Relaxed surfaces of Ba3K2Hf2O5F5Cl (P4/nmm)

Miller indices refer to the conventional cell with roughly a = 4.2 Å, c = 35.5 Å. A slab's termination, or an adsorbate's site, needn't be the most stable one. Unless it was free, the lattice is the bulk crystal's, which may come from another functional.

A (001) slab (6 Ba, 2 Cl, 10 F, 4 Hf, 4 K and 10 O atoms), relaxed in r2SCAN+rVV10:
36
Lattice="4.1753 0 0 0 4.1753 0 0 0 48.3368" pbc="T T F"
Cl 1.044 1.044 7.892
K 3.131 3.131 8.073
F 3.131 3.131 10.733
K 1.044 1.044 10.962
O 3.131 1.044 12.855
O 1.044 3.131 12.855
Hf 3.131 3.131 12.861
Ba 1.044 1.044 14.918
O 3.131 3.131 14.902
Hf 3.131 3.131 16.948
O 3.131 1.044 16.994
O 1.044 3.131 16.994
F 3.131 3.131 19.012
Ba 1.044 1.044 19.394
F 3.131 1.044 20.97
F 1.044 3.131 20.97
Ba 3.131 3.131 22.56
F 3.131 1.044 24.168
F 1.044 3.131 24.168
Ba 1.044 1.044 25.777
F 3.131 1.044 27.367
F 1.044 3.131 27.367
Ba 3.131 3.131 28.942
F 1.044 1.044 29.325
O 3.131 1.044 31.343
O 1.044 3.131 31.343
Hf 1.044 1.044 31.389
O 1.044 1.044 33.435
Ba 3.131 3.131 33.418
Hf 1.044 1.044 35.476
O 3.131 1.044 35.481
O 1.044 3.131 35.481
K 3.131 3.131 37.375
F 1.044 1.044 37.604
K 1.044 1.044 40.264
Cl 3.131 3.131 40.445

A (001) slab (12 Ba, 4 Cl, 20 F, 8 Hf, 8 K and 20 O atoms), relaxed in r2SCAN+rVV10 with the first 38 atoms held:
72
Lattice="4.1753 0 0 0 4.1753 0 0 0 83.8583" pbc="T T F"
F 3.131 1.044 24.168
F 1.044 3.131 24.168
Ba 1.044 1.044 25.778
F 3.131 1.044 27.369
F 1.044 3.131 27.369
Ba 3.131 3.131 28.945
F 1.044 1.044 29.329
O 3.131 1.044 31.344
O 1.044 3.131 31.344
Hf 1.044 1.044 31.39
O 1.044 1.044 33.437
Ba 3.131 3.131 33.42
Hf 1.044 1.044 35.48
O 3.131 1.044 35.485
O 1.044 3.131 35.485
K 3.131 3.131 37.371
F 1.044 1.044 37.601
K 1.044 1.044 40.273
Cl 3.131 3.131 40.437
Cl 1.044 1.044 43.421
K 3.131 3.131 43.585
F 3.131 3.131 46.257
K 1.044 1.044 46.487
O 3.131 1.044 48.373
O 1.044 3.131 48.373
Hf 3.131 3.131 48.379
Ba 1.044 1.044 50.439
O 3.131 3.131 50.421
O 3.131 1.044 52.514
O 1.044 3.131 52.514
Hf 3.131 3.131 52.468
F 3.131 3.131 54.53
Ba 1.044 1.044 54.914
F 3.131 1.044 56.489
F 1.044 3.131 56.489
Ba 3.131 3.131 58.081
F 3.131 1.044 59.69
F 1.044 3.131 59.69
Cl 1.044 1.044 7.892
K 3.131 3.131 8.073
F 3.131 3.131 10.733
K 1.044 1.044 10.962
O 3.131 1.044 12.855
O 1.044 3.131 12.855
Hf 3.131 3.131 12.861
Ba 1.044 1.044 14.918
O 3.131 3.131 14.902
Hf 3.131 3.131 16.948
O 3.131 1.044 16.994
O 1.044 3.131 16.994
F 3.131 3.131 19.012
Ba 1.044 1.044 19.394
F 3.131 1.044 20.97
F 1.044 3.131 20.97
Ba 3.131 3.131 22.56
Ba 1.044 1.044 61.298
F 3.131 1.044 62.889
F 1.044 3.131 62.889
Ba 3.131 3.131 64.464
F 1.044 1.044 64.847
Hf 1.044 1.044 66.911
O 3.131 1.044 66.864
O 1.044 3.131 66.864
Ba 3.131 3.131 68.94
O 1.044 1.044 68.957
Hf 1.044 1.044 70.997
O 3.131 1.044 71.003
O 1.044 3.131 71.003
K 3.131 3.131 72.896
F 1.044 1.044 73.125
K 1.044 1.044 75.786
Cl 3.131 3.131 75.967
